Relaxed point defects in La2ZnO4 (P42/ncm)

Each is one defect in a periodic cell, named by the atoms that it adds and removes. Nearby atoms may have rearranged, and its site needn't be the most stable one. Unless it was free, the lattice is the bulk crystal's, which may come from another functional.

La in place of one O atom (La33O63Zn16, charge -1), relaxed in r2SCAN:
112
Lattice="11.1923 0 0 0 11.1923 0 0 0 12.5734" pbc="T T T"
O 4.208 4.209 0.095
O 9.783 6.927 0.12
O 6.912 9.776 0.116
O 1.309 9.816 0.248
O 9.733 9.76 0.154
O 9.827 1.327 0.251
O 9.799 4.149 0.296
O 4.136 9.803 0.297
Zn 8.358 8.36 0.383
La 7.865 0.396 1.742
La 8.228 5.469 1.738
La 0.412 7.859 1.749
La 5.461 8.228 1.741
La 2.873 0.158 1.766
La 0.155 2.878 1.769
La 5.463 2.896 1.771
La 2.9 5.456 1.776
O 2.732 2.733 2.188
O 5.522 0.49 2.283
O 7.829 2.825 2.347
O 0.494 5.518 2.289
O 5.631 5.628 2.283
O 7.824 7.829 2.297
La 10.542 10.535 2.326
O 2.832 7.821 2.353
O 10.747 8.143 3.907
O 8.144 10.75 3.907
O 8.828 5.26 3.984
O 5.262 8.83 3.987
O 3.07 0.186 4.099
O 5.218 3.036 4.105
O 0.181 3.068 4.102
O 3.043 5.211 4.108
La 8.39 8.392 4.433
La 5.504 0.053 4.586
La 0.44 0.44 4.611
La 2.864 2.862 4.563
La 8.585 2.866 4.554
La 0.05 5.502 4.588
La 5.453 5.451 4.615
La 2.871 8.586 4.558
O 7.004 7.003 5.896
Zn 11.151 8.475 5.924
Zn 8.476 11.15 5.925
O 7.088 1.422 6.008
O 1.424 7.089 6.009
O 9.847 1.411 6.204
O 7.022 4.219 6.225
Zn 8.429 5.606 6.21
O 4.222 7.02 6.228
Zn 5.607 8.429 6.205
O 1.413 9.846 6.206
O 1.52 1.52 6.359
Zn 5.658 2.81 6.36
Zn 2.811 5.657 6.358
O 9.815 7.01 6.394
O 7.012 9.812 6.394
O 4.296 1.401 6.527
O 1.4 4.297 6.528
O 9.796 9.794 6.522
Zn 2.866 0.025 6.555
Zn 0.025 2.866 6.551
O 9.802 4.211 6.569
O 4.21 9.801 6.569
O 4.232 4.23 6.667
La 8.361 8.356 7.935
La 5.834 0.043 8.007
La 8.401 2.681 8.032
La 2.794 2.795 8.008
La 5.73 5.732 7.996
La 0.044 5.835 8.011
La 2.686 8.395 8.035
La 11.167 11.168 7.994
O 2.469 0.083 8.621
O 0.082 2.472 8.621
O 6.022 2.54 8.589
O 8.116 5.881 8.558
O 2.538 6.017 8.59
O 5.887 8.118 8.558
O 8.226 0.276 8.66
O 0.278 8.229 8.666
O 3.12 3.117 10.222
O 5.406 5.403 10.245
O 8.595 8.602 10.233
O 8.683 3.095 10.331
O 10.853 5.421 10.289
O 3.095 8.689 10.33
O 5.426 10.857 10.289
O 10.863 10.868 10.294
La 5.589 2.898 10.815
La 11.094 2.907 10.818
La 2.903 5.588 10.816
La 8.42 5.611 10.813
La 5.612 8.417 10.812
La 2.914 11.1 10.817
La 10.979 8.42 10.907
La 8.415 10.986 10.901
O 1.413 1.407 12.13
Zn 0.032 0.038 12.208
O 7.001 1.402 12.219
O 1.404 6.999 12.215
Zn 2.804 2.805 12.341
O 7.006 7.002 12.275
O 4.211 1.423 12.398
Zn 8.426 2.791 12.421
O 1.418 4.208 12.394
Zn 11.174 5.542 12.408
Zn 5.608 5.609 12.428
Zn 2.788 8.426 12.41
Zn 5.536 11.175 12.418
O 6.994 4.199 12.483
O 4.201 6.997 12.482

La in place of one Zn atom (La33O64Zn15, charge +1), relaxed in r2SCAN:
112
Lattice="11.1923 0 0 0 11.1923 0 0 0 12.5734" pbc="T T T"
Zn 5.623 0.002 0.027
Zn 0.004 5.616 0.021
Zn 5.594 5.595 0.001
O 9.696 1.56 0.104
Zn 8.326 2.868 0.073
O 4.192 4.177 0.146
O 9.798 7.048 0.095
O 7.085 9.821 0.069
O 9.781 4.272 0.299
O 1.618 9.72 0.253
O 4.309 9.757 0.262
Zn 8.398 8.398 0.427
O 9.757 9.726 1.021
La 2.938 0.156 1.789
La 8.149 0.21 1.788
La 5.515 2.827 1.758
La 0.188 2.938 1.787
La 2.852 5.527 1.771
La 8.246 5.576 1.763
La 0.263 8.14 1.792
La 5.535 8.243 1.775
O 5.688 0.355 2.294
O 0.562 0.584 2.281
O 2.681 2.676 2.267
O 7.956 2.656 2.318
O 0.394 5.686 2.291
O 5.661 5.679 2.289
O 2.701 7.917 2.361
O 7.885 7.91 2.42
O 10.932 3.079 3.997
O 8.713 5.284 4.003
O 5.276 8.712 4.022
O 11.019 8.686 3.993
O 3.065 10.921 4.008
O 8.693 10.983 3.986
O 5.259 3.054 4.05
O 3.061 5.247 4.069
La 0.012 -0.001 4.487
La 8.474 8.468 4.53
La 2.864 2.856 4.598
La 8.46 2.88 4.57
La 5.477 5.47 4.591
La 11.159 5.467 4.583
La 2.875 8.453 4.59
La 5.464 11.149 4.587
O 7.002 7.004 5.928
O 1.38 1.375 5.991
O 6.985 1.396 5.975
O 1.396 6.976 5.999
Zn 8.395 5.599 6.214
O 9.801 7 6.224
Zn 0 8.411 6.17
Zn 5.596 8.395 6.217
O 7.002 9.799 6.232
Zn 8.413 11.191 6.153
O 4.182 1.389 6.324
O 9.803 1.385 6.284
Zn 5.59 2.792 6.347
O 1.389 4.177 6.331
O 6.994 4.194 6.264
Zn 2.795 5.583 6.346
O 4.194 6.991 6.286
O 1.388 9.799 6.325
Zn 11.19 2.772 6.396
Zn 2.777 11.189 6.419
O 4.19 4.186 6.648
O 9.791 4.198 6.56
O 4.198 9.788 6.591
O 9.797 9.796 6.585
La 5.715 0.046 7.95
La 11.189 0.004 8.026
La 2.721 2.728 8.038
La 8.319 2.74 7.991
La 0.037 5.697 7.956
La 5.705 5.703 7.987
La 2.732 8.307 8.009
La 8.304 8.306 7.952
O 8.094 0.269 8.542
O 8.118 5.896 8.51
O 0.25 8.065 8.546
O 5.895 8.118 8.523
O 2.535 0.234 8.599
O 0.198 2.534 8.596
O 5.921 2.499 8.551
O 2.498 5.909 8.57
O 8.56 3.198 10.248
O 3.291 3.262 10.165
O 10.593 10.578 10.212
O 5.523 5.497 10.286
O 10.793 5.528 10.259
O 8.482 8.494 10.272
O 3.181 8.605 10.278
O 5.543 10.836 10.253
La 10.962 8.17 10.727
La 8.191 11.024 10.736
La 5.643 2.94 10.805
La 10.969 3.09 10.799
La 2.94 5.604 10.817
La 8.335 5.647 10.818
La 5.684 8.36 10.829
La 3.112 11.021 10.788
O 1.461 1.471 11.653
Zn 2.809 2.804 12.19
O 1.384 6.996 12.218
O 6.967 1.408 12.253
O 6.999 7.012 12.436
O 4.173 1.381 12.48
O 1.395 4.186 12.453
Zn 2.875 8.337 12.48
La 11.167 11.138 12.472
O 6.972 4.223 12.566
O 4.206 6.956 12.552

Zn in place of one O atom (La32O63Zn17, charge +4), relaxed in r2SCAN:
112
Lattice="11.1923 0 0 0 11.1923 0 0 0 12.5734" pbc="T T T"
O 4.223 7.084 0.101
O 1.314 9.717 0.108
Zn 5.561 11.165 0.112
Zn 11.186 0.038 0.152
O 7.087 4.239 0.206
O 4.246 4.257 0.187
Zn 0.053 5.573 0.175
O 9.812 6.989 0.177
Zn 2.784 8.391 0.219
Zn 8.381 8.426 0.163
O 4.083 9.939 0.215
Zn 8.486 2.862 0.315
Zn 5.618 5.72 0.318
O 9.78 9.814 0.378
O 9.907 4.158 0.507
La 0.096 8.3 1.748
La 2.703 0.054 1.774
La 0.302 2.792 1.792
La 5.55 2.778 1.755
La 2.797 5.654 1.804
La 8.347 5.722 1.785
La 5.605 8.414 1.806
La 8.364 11.172 1.829
O 5.74 0.257 2.175
O 0.262 0.38 2.238
O 7.987 2.349 2.213
O 2.809 2.493 2.242
O 0.411 5.754 2.34
O 5.81 5.909 2.34
O 2.607 8.146 2.318
O 8.033 8.284 2.3
O 5.428 2.99 4.03
O 10.937 3.012 3.989
O 3.167 5.198 4.042
O 8.563 5.188 3.99
O 10.989 8.718 3.976
O 5.251 8.793 4.003
O 2.994 10.987 4.005
O 8.716 11.003 4.025
La 8.391 2.802 4.539
La 5.447 0.047 4.552
La 2.963 2.771 4.616
La 5.571 5.376 4.587
La 11.127 5.48 4.594
La 2.825 8.55 4.585
La 8.505 8.476 4.589
La 0.009 11.138 4.568
O 6.978 6.955 5.928
O 1.429 6.969 5.961
Zn 5.591 8.396 6.018
O 1.398 1.402 6.054
O 7 1.374 6.076
Zn 11.174 2.791 6.122
O 7.037 9.756 6.144
Zn 2.825 5.543 6.188
O 9.795 6.961 6.159
Zn 0.013 8.359 6.235
Zn 8.429 11.179 6.169
O 4.206 1.37 6.304
O 9.8 1.396 6.308
O 1.385 4.178 6.256
Zn 8.392 5.562 6.286
O 4.206 6.986 6.335
O 1.401 9.786 6.324
O 6.994 4.14 6.487
O 9.774 4.157 6.543
O 9.823 9.777 6.475
Zn 2.794 0.001 6.554
Zn 5.598 2.73 6.639
O 4.198 9.76 6.573
O 4.202 4.156 6.689
La 5.722 5.894 7.907
La 5.832 10.937 7.916
La 11.176 0.065 7.991
La 8.423 2.668 8.021
La 2.58 2.796 8.025
La 0.022 5.606 8.018
La 2.632 8.194 7.95
La 8.46 8.345 8.011
O 8.19 5.999 8.549
O 0.194 8.033 8.508
O 8.333 0.06 8.591
O 2.339 0.34 8.578
O 2.38 5.752 8.608
O 6.058 8.33 8.59
O 0.133 2.636 8.704
O 5.945 2.211 8.791
Zn 4.677 1.38 10.114
O 4.897 10.699 10.078
O 5.284 5.793 10.208
O 3.415 2.896 10.26
O 8.513 3.346 10.312
O 2.847 8.372 10.282
O 8.83 8.475 10.35
O 11.079 10.722 10.314
O 10.877 5.491 10.365
La 6.01 3.624 10.776
La 8.569 5.838 10.818
La 0.02 8.26 10.832
La 5.455 8.393 10.826
La 2.468 10.787 10.769
La 8.683 10.886 10.825
La 10.972 2.996 10.91
La 2.857 5.705 10.859
O 5.374 1.731 12.02
O 1.617 1.327 12.317
Zn 2.92 2.831 12.256
O 9.636 1.367 12.392
O 1.446 4.147 12.427
O 1.434 6.947 12.428
O 6.994 7.064 12.364
O 7.028 9.964 12.406

Zn in place of one O atom (La32O63Zn17, charge -2), relaxed in r2SCAN:
112
Lattice="11.1923 0 0 0 11.1923 0 0 0 12.5734" pbc="T T T"
O 7.14 4.314 0.13
Zn 5.608 5.621 0.06
O 4.199 6.996 0.109
Zn 2.788 8.369 0.061
O 1.258 9.68 0.133
Zn 0.065 5.569 0.19
O 9.793 6.995 0.212
Zn 8.329 8.422 0.193
Zn 8.485 2.813 0.334
O 4.269 4.149 0.295
O 4.128 9.843 0.298
Zn 11.102 11.178 0.337
O 9.933 4.155 0.458
O 9.657 9.833 0.461
La 8.08 0.062 1.741
La 0.312 2.74 1.743
La 8.304 5.718 1.748
La 0.097 8.269 1.745
La 2.818 0.049 1.789
La 5.577 2.747 1.785
La 2.839 5.61 1.755
La 5.557 8.382 1.759
O 5.618 0.35 2.322
O 2.775 2.449 2.321
O 0.436 5.841 2.298
O 5.79 5.881 2.32
O 2.608 8.106 2.322
O 7.96 8.146 2.298
O 0.359 0.3 2.353
O 8.037 2.504 2.352
O 8.706 5.378 3.942
O 10.877 8.611 3.937
O 5.37 3.068 4.041
O 11.042 3.176 3.981
O 3.083 5.202 4.024
O 5.314 8.787 4.026
O 8.541 10.816 3.98
O 3.027 10.923 4.043
La 2.967 2.827 4.626
La 8.42 2.96 4.566
La 5.578 5.52 4.592
La 11.106 5.59 4.588
La 8.477 8.405 4.588
La 2.819 8.47 4.59
La 11.159 11.028 4.567
La 5.431 11.164 4.624
O 1.39 1.386 6.005
O 7.002 1.41 6.008
O 9.792 1.4 5.994
Zn 0 2.806 6.034
O 1.403 6.93 5.994
O 4.197 6.995 6.048
O 6.992 7.061 5.997
Zn 8.393 11.183 6.035
O 1.342 9.736 6.148
O 7.052 4.252 6.152
Zn 2.839 5.566 6.193
O 9.792 6.995 6.23
Zn 5.555 8.424 6.193
O 4.197 1.398 6.368
O 1.449 4.136 6.411
O 6.945 9.853 6.411
Zn 5.657 2.834 6.455
Zn 8.399 5.658 6.533
Zn 11.187 8.331 6.529
Zn 2.736 11.155 6.451
O 4.191 4.148 6.621
O 9.884 4.26 6.569
O 9.701 9.729 6.565
O 4.205 9.842 6.62
La 10.996 0.032 8.014
La 5.891 0.21 8.046
La 2.503 2.586 8.044
La 8.588 2.762 8.017
La 0.336 5.579 8.111
La 5.51 5.639 8.058
La 2.884 8.354 8.059
La 8.063 8.414 8.111
O 2.164 0.114 8.524
O 6.229 2.68 8.526
O 2.917 6.107 8.543
O 5.474 7.887 8.543
O 0.434 8.004 8.549
O 8.578 0.494 8.617
O 11.013 2.303 8.618
O 7.96 5.989 8.551
O 1.632 4.004 9.597
O 6.763 9.983 9.596
O 8.587 3.354 10.317
O 10.736 5.653 10.345
O 8.852 8.339 10.346
O 11.001 10.635 10.317
Zn 4.198 1.4 10.445
O 5.383 5.338 10.388
O 3.009 8.649 10.39
La 6.195 3.11 10.83
La 2.907 5.501 10.841
La 8.465 5.789 10.815
La 11.123 8.201 10.813
La 5.488 8.489 10.839
La 2.201 10.879 10.828
La 11.05 3.038 10.87
La 8.538 10.951 10.864
Zn 5.367 0.197 12.23
Zn 3.03 2.601 12.233
O 1.448 6.905 12.299
O 6.947 7.087 12.298
O 1.368 1.345 12.433
O 7.019 1.458 12.439
O 9.788 1.394 12.542
O 1.537 4.104 12.553
O 6.86 9.887 12.551

Zn in place of one O atom (La32O63Zn17, charge -1, atomic moments summing to 0.6 μB), relaxed in r2SCAN:
112
Lattice="11.1923 0 0 0 11.1923 0 0 0 12.5734" pbc="T T T"
O 7.16 4.32 0.137
Zn 5.608 5.618 0.091
O 4.2 7 0.102
Zn 2.792 8.382 0.082
O 4.3 4.082 0.226
Zn 0.064 5.57 0.205
O 9.794 6.989 0.223
Zn 8.333 8.414 0.212
O 1.247 9.687 0.152
O 4.102 9.919 0.229
Zn 11.092 0.002 0.364
Zn 8.482 2.801 0.359
O 9.945 4.136 0.476
O 9.654 9.834 0.488
La 0.098 8.27 1.749
La 2.826 0.06 1.811
La 8.061 0.056 1.752
La 5.562 2.735 1.809
La 0.333 2.757 1.762
La 2.846 5.604 1.753
La 8.303 5.714 1.753
La 5.549 8.394 1.755
O 5.558 0.346 2.33
O 2.835 2.445 2.318
O 0.449 5.846 2.307
O 5.749 5.86 2.299
O 2.652 8.131 2.301
O 7.943 8.135 2.305
O 0.351 0.337 2.355
O 8.046 2.48 2.357
O 8.698 5.349 3.946
O 10.89 8.643 3.94
O 11.111 3.177 3.992
O 3.089 5.188 4.016
O 5.308 8.797 4.018
O 8.484 10.818 3.984
O 5.409 3.061 4.062
O 2.983 10.926 4.056
La 2.956 2.828 4.631
La 8.405 2.951 4.579
La 5.573 5.51 4.585
La 11.115 5.574 4.589
La 8.472 8.418 4.584
La 2.821 8.48 4.585
La 11.185 11.04 4.576
La 5.44 11.163 4.631
O 9.795 1.399 5.969
O 1.402 6.941 5.97
O 4.197 6.994 6.031
O 6.994 7.05 5.974
Zn 8.404 11.18 6.049
O 1.389 1.397 6.067
O 7.008 1.399 6.066
Zn 11.185 2.81 6.055
O 7.037 4.239 6.199
Zn 2.832 5.576 6.198
O 9.791 6.998 6.237
Zn 5.562 8.414 6.199
O 1.36 9.752 6.202
O 4.198 1.399 6.339
O 1.439 4.152 6.426
O 6.96 9.836 6.422
Zn 5.642 2.819 6.466
Zn 8.394 5.654 6.51
Zn 0.002 8.336 6.51
Zn 2.754 11.171 6.47
O 4.179 4.145 6.619
O 9.864 4.249 6.567
O 9.726 9.744 6.563
O 4.217 9.846 6.619
La 11.034 0.06 8.002
La 5.877 0.153 8.045
La 2.525 2.647 8.045
La 8.554 2.741 8.008
La 5.521 5.649 8.033
La 2.876 8.341 8.038
La 0.297 5.577 8.1
La 8.107 8.408 8.091
O 7.968 6.01 8.546
O 2.913 6.09 8.513
O 5.46 7.894 8.515
O 0.426 7.978 8.542
O 2.258 0.195 8.576
O 8.607 0.472 8.61
O 10.979 2.328 8.609
O 6.135 2.611 8.573
O 1.641 4.003 9.627
O 6.767 9.963 9.606
O 8.561 3.375 10.299
O 8.863 8.337 10.345
O 11.026 10.612 10.293
O 5.389 5.399 10.376
O 10.741 5.65 10.354
O 2.992 8.594 10.382
Zn 4.2 1.393 10.461
La 6.199 3.164 10.847
La 2.893 5.577 10.813
La 8.464 5.803 10.812
La 11.138 8.183 10.81
La 5.497 8.413 10.807
La 8.577 10.91 10.843
La 11.018 3.056 10.852
La 2.19 10.837 10.85
Zn 5.466 0.09 12.098
Zn 2.93 2.697 12.118
O 1.446 6.915 12.323
O 6.95 7.082 12.309
O 1.419 1.337 12.451
O 9.755 1.377 12.48
O 6.906 1.49 12.489
O 6.869 9.871 12.545
O 1.541 4.128 12.554

Zn in place of one La atom (La31O64Zn17, charge -1), loosely relaxed in r2SCAN:
112
Lattice="11.1923 0 0 0 11.1923 0 0 0 12.5734" pbc="T T T"
O 4.204 1.386 0.003
O 9.785 1.402 0.008
Zn 2.793 2.792 0.005
O 1.387 4.205 0.003
O 1.401 9.783 0.009
O 6.972 4.214 0.113
Zn 11.181 5.615 0.135
O 4.214 6.97 0.113
Zn 5.614 11.181 0.138
Zn 8.377 8.378 0.163
O 9.781 4.206 0.343
O 4.206 9.78 0.343
O 9.79 9.792 0.293
O 4.196 4.198 0.415
La 2.674 0.054 1.715
La 8.368 0.106 1.743
La 0.055 2.675 1.717
La 0.102 8.365 1.742
La 5.659 2.722 1.779
La 8.267 5.64 1.815
La 2.722 5.659 1.783
La 5.641 8.267 1.814
O 5.962 0.273 2.236
O 2.441 2.442 2.207
O 0.273 5.959 2.235
O 0.253 0.252 2.299
O 8.116 2.541 2.336
O 2.543 8.115 2.336
O 8.16 8.162 2.29
O 5.946 5.947 2.746
O 5.068 2.529 3.977
O 11.016 2.998 4.001
O 2.53 5.069 3.978
O 8.924 5.307 3.992
O 10.964 8.694 4.016
O 5.308 8.925 3.99
O 2.997 11.016 4.001
O 8.692 10.96 4.015
La 5.506 0.076 4.518
La 2.728 2.727 4.504
La 0.077 5.508 4.517
La 8.563 8.559 4.535
La 8.554 2.894 4.584
La 2.895 8.556 4.585
La 11.165 11.168 4.588
Zn 5.931 5.932 4.677
O 6.791 4.449 5.873
O 4.447 6.791 5.873
O 7.154 7.154 5.879
Zn 5.525 2.912 5.966
Zn 2.912 5.525 5.967
O 1.412 1.412 6.093
O 7.044 1.566 6.055
Zn 8.426 5.601 6.132
O 1.566 7.045 6.056
Zn 5.6 8.426 6.132
Zn 8.387 0.039 6.321
O 9.835 1.361 6.28
Zn 0.039 8.388 6.327
O 1.36 9.837 6.281
O 9.903 6.939 6.362
O 6.938 9.902 6.36
O 4.236 1.336 6.454
Zn 11.176 2.802 6.455
O 1.337 4.235 6.453
Zn 2.801 11.177 6.459
O 9.675 4.129 6.611
O 4.129 9.677 6.612
O 9.749 9.75 6.605
O 4.085 4.085 6.688
La 5.597 5.598 7.923
La 5.694 0.143 7.986
La 2.718 2.717 8.025
La 0.143 5.693 7.988
La 8.242 8.244 7.959
La 0.017 0.02 8.062
La 8.301 2.759 8.093
La 2.761 8.298 8.093
O 7.99 5.788 8.542
O 5.787 7.991 8.541
O 2.481 0.2 8.631
O 8.153 0.351 8.607
O 0.199 2.481 8.628
O 0.351 8.155 8.607
O 5.955 2.612 8.657
O 2.611 5.952 8.655
O 10.877 5.354 10.247
O 8.579 8.58 10.217
O 5.351 10.879 10.245
O 3.091 3.091 10.309
O 5.32 5.32 10.333
O 10.831 10.829 10.313
O 8.647 3.149 10.355
O 3.149 8.649 10.356
La 8.455 5.578 10.836
La 5.578 8.454 10.835
La 5.527 2.862 10.877
La 11.099 2.933 10.865
La 2.861 5.528 10.872
La 11.062 8.406 10.857
La 2.931 11.099 10.869
La 8.407 11.062 10.858
O 1.388 1.389 12.198
O 7 1.397 12.262
O 1.398 6.999 12.262
Zn 5.569 5.568 12.412
O 6.975 6.975 12.385
Zn 11.18 11.18 12.425
Zn 8.382 2.822 12.533
O 9.775 7 12.535
Zn 2.822 8.38 12.536
O 7 9.776 12.536

One interstitial O atom (La64O129Zn32, charge -2), relaxed in r2SCAN:
225
Lattice="-11.1923 -11.1923 0 11.1923 -11.1923 0 0 -11.1923 12.5734" pbc="T T T"
Zn 2.787 -19.559 0.027
O 1.417 -12.587 0.021
Zn -5.587 -11.22 0.024
O 6.977 -6.999 0.022
Zn 0.005 -22.356 0.127
Zn -5.593 -16.766 0.117
Zn 5.608 -16.785 0.098
Zn -8.407 -13.994 0.096
Zn 2.794 -14.013 0.115
O -6.997 -9.794 0.117
O 4.195 -9.794 0.054
Zn -2.804 -8.421 0.124
O -1.424 -18.169 0.269
O -1.375 -12.608 0.27
O 4.199 -12.596 0.331
O 9.791 -12.581 0.304
O -1.398 -7.004 0.303
O 4.195 -6.992 0.331
O 4.221 -18.204 0.369
O -7.02 -12.577 0.367
La -2.844 -16.663 1.712
La 0.047 -14.115 1.712
La 5.714 -14.023 1.728
La 2.7 -11.108 1.717
La 5.692 -8.48 1.717
La 2.68 -5.565 1.728
La -2.836 -5.47 1.704
La 0.039 -2.924 1.704
La -0.047 -19.548 1.779
La 2.65 -16.816 1.758
La -5.449 -13.96 1.757
La -2.754 -11.23 1.778
La 8.351 -11.135 1.756
La -8.476 -11.046 1.796
La -5.516 -8.539 1.796
La 0.041 -8.45 1.756
O 5.931 -16.382 2.221
O -8.729 -14.398 2.22
O 0.175 -21.995 2.278
O -3.039 -19.872 2.288
O 2.188 -19.279 2.285
O 0.218 -16.551 2.306
O -5.271 -16.481 2.274
O 2.47 -14.296 2.275
O -3.015 -14.227 2.305
O 8.162 -14.243 2.296
O -4.989 -11.5 2.284
O 0.24 -10.907 2.288
O 5.923 -10.932 2.318
O -2.973 -8.782 2.278
O 2.469 -8.655 2.318
O 0.232 -5.344 2.296
O -6.996 -9.793 3.142
O -0.238 -24.963 3.98
O 2.488 -22.99 4
O -2.492 -22.71 4.011
O -5.858 -19.259 3.967
O 5.905 -18.981 4.003
O -8.11 -17.029 3.997
O -2.546 -17.023 3.989
O 3.187 -16.962 4.007
O 8.633 -17.008 3.981
O -5.987 -13.814 4.006
O -0.254 -13.755 3.99
O 5.31 -13.75 3.997
O 3.058 -11.519 3.967
O -0.307 -8.069 4.012
O -0.408 -19.255 4.067
O -2.392 -11.522 4.067
La 0.028 -22.531 4.528
La 2.942 -19.505 4.489
La -5.654 -16.831 4.529
La 5.633 -16.745 4.508
La -8.434 -14.033 4.507
La 2.856 -13.947 4.53
La -5.742 -11.273 4.489
La -2.825 -8.245 4.528
La -2.766 -19.47 4.556
La -0.126 -16.829 4.584
La -2.673 -13.948 4.583
La 8.521 -13.943 4.575
La -0.032 -11.307 4.558
La 5.511 -11.289 4.57
La 2.882 -8.296 4.569
La -0.126 -5.643 4.574
O 1.414 -20.96 5.917
O -4.211 -9.817 5.921
O -4.194 -20.983 5.956
O -9.811 -15.413 6.015
O -4.208 -15.39 5.98
O 1.41 -15.387 5.981
O 7.013 -15.364 6.014
O 1.395 -9.794 5.957
Zn -2.777 -22.387 6.17
O 4.197 -20.984 6.167
Zn -0.004 -19.574 6.192
Zn 2.826 -16.793 6.159
Zn -5.626 -13.984 6.158
Zn -2.795 -11.204 6.19
O 4.196 -9.793 6.233
Zn -0.022 -8.391 6.174
Zn 2.77 -22.394 6.256
Zn -5.598 -19.588 6.292
Zn 5.625 -19.575 6.254
O -4.208 -18.179 6.294
O 1.387 -18.157 6.292
Zn -8.398 -16.802 6.299
O -1.399 -15.391 6.308
O 9.794 -15.39 6.289
Zn 5.598 -13.976 6.298
O -4.187 -12.619 6.294
O 1.407 -12.598 6.294
O 6.99 -12.573 6.262
Zn 2.797 -11.19 6.291
O 1.402 -7.012 6.264
O -1.396 -20.984 6.361
Zn -2.811 -16.779 6.401
O -6.999 -15.406 6.354
O 4.2 -15.372 6.358
Zn 0.011 -14 6.399
O -1.402 -9.797 6.361
Zn 0.001 -25.204 6.465
O 1.376 -23.794 6.497
O 4.19 -23.764 6.511
O 4.204 -18.204 6.511
O 7.017 -18.175 6.499
Zn 8.393 -16.766 6.465
O -1.405 -23.791 6.606
O -7.002 -18.202 6.576
O 9.797 -18.181 6.606
O 4.201 -12.577 6.576
O -1.408 -18.18 6.65
O -1.393 -12.601 6.65
La 0.094 -27.97 8.042
La 2.767 -25.258 7.998
La -2.894 -25.192 8.042
La -5.539 -22.317 8.043
La 0.088 -22.256 7.998
La 5.633 -22.328 8
La -8.454 -19.654 8.044
La -2.887 -19.703 8.001
La 8.306 -19.713 7.999
La 2.761 -19.64 8
La 0.129 -16.758 8.031
La -5.556 -16.709 8.015
La 5.626 -16.711 7.998
La 2.752 -14.071 8.015
La -2.928 -14.02 8.031
La 0.086 -11.077 8.002
O 2.606 -22.038 8.546
O 5.787 -19.93 8.547
O 0.3 -25.555 8.592
O -3.139 -22.14 8.613
O -5.339 -19.897 8.562
O 0.356 -19.853 8.597
O -8.656 -16.584 8.597
O -3.135 -16.472 8.58
O 2.562 -16.537 8.611
O 8.094 -16.414 8.591
O 0.333 -14.307 8.581
O -5.367 -14.244 8.61
O 5.859 -14.19 8.597
O -3.155 -10.923 8.597
O 2.537 -10.883 8.562
O 0.337 -8.641 8.613
O 3.044 -24.846 10.247
O -2.546 -19.353 10.248
O 5.35 -17.125 10.246
O -0.255 -11.427 10.248
O -0.374 -28.28 10.267
O -2.424 -24.883 10.267
O -5.944 -22.577 10.313
O -0.202 -22.645 10.262
O 5.285 -22.646 10.298
O -8.051 -19.393 10.313
O 3.108 -19.324 10.298
O 8.594 -19.324 10.262
O -5.868 -17.143 10.263
O -0.318 -17.122 10.279
O -2.484 -13.656 10.278
O 3.066 -13.638 10.262
La -2.789 -28.075 10.817
La -0.011 -25.087 10.818
La 2.866 -22.442 10.815
La 8.474 -22.428 10.844
La -0.081 -19.542 10.844
La 5.528 -19.527 10.816
La -2.769 -16.915 10.828
La -0.032 -13.862 10.828
La -0.079 -30.748 10.861
La 2.924 -28.068 10.861
La -5.724 -25.096 10.86
La 5.478 -25.097 10.858
La -8.342 -22.424 10.861
La -2.72 -22.414 10.86
La -5.652 -19.547 10.859
La 2.915 -16.873 10.858
O -4.19 -15.381 12.21
O 1.39 -15.396 12.209
O -4.191 -26.587 12.254
O 1.391 -26.577 12.255
O -9.777 -20.979 12.345
O -4.215 -20.992 12.347
O 1.413 -20.99 12.283
O 6.979 -20.98 12.283
O 1.386 -29.358 12.362
Zn -0.022 -27.982 12.394
Zn -2.777 -25.181 12.394
O -4.186 -23.806 12.36
O 4.199 -26.586 12.504
O -1.382 -20.987 12.503
O 9.776 -20.982 12.503
Zn -0.01 -16.799 12.459
O -1.399 -15.388 12.549
O 4.193 -15.387 12.502
Zn -2.789 -13.979 12.462
O -1.399 -26.58 12.57
O 7.003 -23.774 12.566
Zn 0.014 -22.387 12.561
Zn 5.593 -22.385 12.568
Zn 2.799 -19.586 12.568
Zn 8.379 -19.584 12.561
O -4.168 -18.175 12.564
O 1.391 -18.196 12.565
O 1.369 -12.603 12.565
